Relaxed surfaces of Nb3F7 (Cmce)

Miller indices refer to the conventional cell with roughly a = 11.5 Å, b = 10.4 Å, c = 9.6 Å. A slab's termination, or an adsorbate's site, needn't be the most stable one. Unless it was free, the lattice is the bulk crystal's, which may come from another functional.

A (010) slab with CO added as an adsorbate (1 C, 56 F, 24 Nb and 1 O atoms), relaxed in r2SCAN+rVV10 with the first 44 atoms held:
82
Lattice="9.8156 0 0 0 11.3662 0 0 0 24.9877" pbc="T T F"
F 0.049 1.461 6.153
F 4.859 4.222 6.153
F 4.859 7.144 6.153
F 0.049 9.905 6.153
F 2.443 0 7.063
Nb 8.754 0 7.105
F 2.464 5.683 7.063
Nb 5.97 5.683 7.105
F 2.454 2.842 7.151
F 2.454 8.525 7.151
F 7.441 1.447 7.756
F 7.282 4.236 7.756
F 7.282 7.131 7.756
F 7.441 9.919 7.756
Nb 1.153 1.371 7.923
Nb 3.755 4.312 7.923
Nb 3.755 7.054 7.923
Nb 1.153 9.995 7.923
F 4.915 2.755 8.652
F 9.808 2.928 8.652
F 9.808 8.438 8.652
F 4.915 8.611 8.652
Nb 8.686 1.388 9.439
Nb 6.037 4.295 9.439
Nb 6.037 7.071 9.439
Nb 8.686 9.979 9.439
F 2.382 1.432 9.591
F 2.526 4.251 9.591
F 2.526 7.115 9.591
F 2.382 9.934 9.591
F 7.362 2.842 10.231
F 7.362 8.525 10.231
Nb 1.07 0 10.289
Nb 3.838 5.683 10.289
F 7.317 0 10.365
F 7.407 5.683 10.365
F 9.741 1.44 11.233
F 4.982 4.243 11.233
F 4.982 7.123 11.233
F 9.741 9.926 11.233
F 4.833 1.44 11.254
F 0.075 4.243 11.254
F 0.075 7.123 11.254
F 4.833 9.926 11.254
F 2.412 0 12.122
F 2.496 5.684 12.119
Nb 5.979 0 12.199
Nb 8.746 5.683 12.203
F 2.456 2.838 12.255
F 2.456 8.528 12.255
F 7.293 1.431 12.899
F 7.432 4.249 12.902
F 7.432 7.116 12.902
F 7.292 9.934 12.899
Nb 3.78 1.388 13.049
Nb 1.131 4.297 13.047
Nb 1.13 7.07 13.047
Nb 3.779 9.978 13.048
F 0.011 2.758 13.84
F 4.901 2.927 13.842
F 4.899 8.439 13.841
F 0.009 8.609 13.838
Nb 6.063 1.37 14.566
Nb 8.666 4.312 14.568
Nb 8.666 7.054 14.568
Nb 6.062 9.995 14.566
F 2.537 1.449 14.734
F 2.388 4.219 14.704
F 2.386 7.15 14.704
F 2.535 9.919 14.733
F 7.361 2.84 15.342
F 7.359 8.525 15.342
Nb 3.848 0 15.382
F 7.354 -0.001 15.427
Nb 1.084 5.683 15.402
F 7.379 5.683 15.436
F 4.957 1.462 16.337
F 9.755 4.207 16.335
F 9.755 7.16 16.334
F 4.955 9.903 16.336
C 2.491 5.704 17.322
O 3.206 5.733 18.189

A (010) slab (56 F and 24 Nb atoms), relaxed in HSE06+D4 with the first 44 atoms held:
80
Lattice="9.8156 0 0 0 11.3662 0 0 0 24.9877" pbc="T T F"
F 0.049 1.461 6.153
F 4.859 4.222 6.153
F 4.859 7.144 6.153
F 0.049 9.905 6.153
F 2.443 0 7.063
Nb 8.754 0 7.105
F 2.464 5.683 7.063
Nb 5.97 5.683 7.105
F 2.454 2.842 7.151
F 2.454 8.525 7.151
F 7.441 1.447 7.756
F 7.282 4.236 7.756
F 7.282 7.131 7.756
F 7.441 9.919 7.756
Nb 1.153 1.371 7.923
Nb 3.755 4.312 7.923
Nb 3.755 7.054 7.923
Nb 1.153 9.995 7.923
F 4.915 2.755 8.652
F 9.808 2.928 8.652
F 9.808 8.438 8.652
F 4.915 8.611 8.652
Nb 8.686 1.388 9.439
Nb 6.037 4.295 9.439
Nb 6.037 7.071 9.439
Nb 8.686 9.979 9.439
F 2.382 1.432 9.591
F 2.526 4.251 9.591
F 2.526 7.115 9.591
F 2.382 9.934 9.591
F 7.362 2.842 10.231
F 7.362 8.525 10.231
Nb 1.07 0 10.289
Nb 3.838 5.683 10.289
F 7.317 0 10.365
F 7.407 5.683 10.365
F 9.741 1.44 11.233
F 4.982 4.243 11.233
F 4.982 7.123 11.233
F 9.741 9.926 11.233
F 4.833 1.44 11.254
F 0.075 4.243 11.254
F 0.075 7.123 11.254
F 4.833 9.926 11.254
F 2.42 0 12.119
F 2.487 5.683 12.119
Nb 5.965 0 12.197
Nb 8.759 5.683 12.197
F 2.454 2.842 12.299
F 2.454 8.525 12.299
F 7.276 1.419 12.895
F 7.448 4.265 12.895
F 7.448 7.102 12.895
F 7.276 9.948 12.895
Nb 3.785 1.379 13.051
Nb 1.123 4.304 13.051
Nb 1.123 7.062 13.051
Nb 3.785 9.987 13.051
F 0.008 2.772 13.841
F 4.9 2.911 13.841
F 4.9 8.456 13.841
F 0.008 8.594 13.841
Nb 6.059 1.364 14.555
Nb 8.665 4.319 14.555
Nb 8.665 7.047 14.555
Nb 6.059 10.002 14.555
F 2.551 1.438 14.735
F 2.357 4.246 14.735
F 2.357 7.121 14.735
F 2.551 9.929 14.735
F 7.362 2.842 15.306
F 7.362 8.525 15.306
Nb 3.859 0 15.371
F 7.344 0 15.413
Nb 1.049 5.683 15.371
F 7.379 5.683 15.413
F 4.963 1.456 16.32
F 9.761 4.228 16.32
F 9.761 7.139 16.32
F 4.963 9.911 16.32

A (010) slab with CO added as an adsorbate (1 C, 56 F, 24 Nb and 1 O atoms), relaxed in HSE06+D4 with the first 44 atoms held:
82
Lattice="9.8156 0 0 0 11.3662 0 0 0 24.9877" pbc="T T F"
F 0.049 1.461 6.153
F 4.859 4.222 6.153
F 4.859 7.144 6.153
F 0.049 9.905 6.153
F 2.443 0 7.063
Nb 8.754 0 7.105
F 2.464 5.683 7.063
Nb 5.97 5.683 7.105
F 2.454 2.842 7.151
F 2.454 8.525 7.151
F 7.441 1.447 7.756
F 7.282 4.236 7.756
F 7.282 7.131 7.756
F 7.441 9.919 7.756
Nb 1.153 1.371 7.923
Nb 3.755 4.312 7.923
Nb 3.755 7.054 7.923
Nb 1.153 9.995 7.923
F 4.915 2.755 8.652
F 9.808 2.928 8.652
F 9.808 8.438 8.652
F 4.915 8.611 8.652
Nb 8.686 1.388 9.439
Nb 6.037 4.295 9.439
Nb 6.037 7.071 9.439
Nb 8.686 9.979 9.439
F 2.382 1.432 9.591
F 2.526 4.251 9.591
F 2.526 7.115 9.591
F 2.382 9.934 9.591
F 7.362 2.842 10.231
F 7.362 8.525 10.231
Nb 1.07 0 10.289
Nb 3.838 5.683 10.289
F 7.317 0 10.365
F 7.407 5.683 10.365
F 9.741 1.44 11.233
F 4.982 4.243 11.233
F 4.982 7.123 11.233
F 9.741 9.926 11.233
F 4.833 1.44 11.254
F 0.075 4.243 11.254
F 0.075 7.123 11.254
F 4.833 9.926 11.254
F 2.422 0 12.12
F 2.488 5.683 12.116
Nb 5.966 0 12.196
Nb 8.761 5.683 12.201
F 2.457 2.836 12.295
F 2.458 8.529 12.295
F 7.277 1.418 12.893
F 7.449 4.263 12.898
F 7.449 7.104 12.898
F 7.277 9.948 12.893
Nb 1.125 4.304 13.049
Nb 1.126 7.061 13.05
Nb 3.786 1.38 13.051
Nb 3.786 9.986 13.051
F 0.011 2.773 13.842
F 4.9 2.911 13.845
F 4.901 8.455 13.845
F 0.012 8.593 13.842
Nb 6.062 1.364 14.554
Nb 8.669 4.319 14.556
Nb 8.67 7.047 14.557
Nb 6.062 10.002 14.553
F 2.554 1.438 14.74
F 2.371 4.232 14.71
F 2.372 7.132 14.71
F 2.554 9.927 14.74
F 7.36 2.84 15.314
F 7.361 8.527 15.314
Nb 3.863 0 15.371
F 7.35 0 15.41
Nb 1.068 5.683 15.385
F 7.384 5.683 15.419
F 4.965 1.457 16.323
F 9.753 4.213 16.321
F 9.753 7.152 16.321
F 4.965 9.908 16.323
C 2.524 5.675 17.336
O 3.242 5.666 18.191
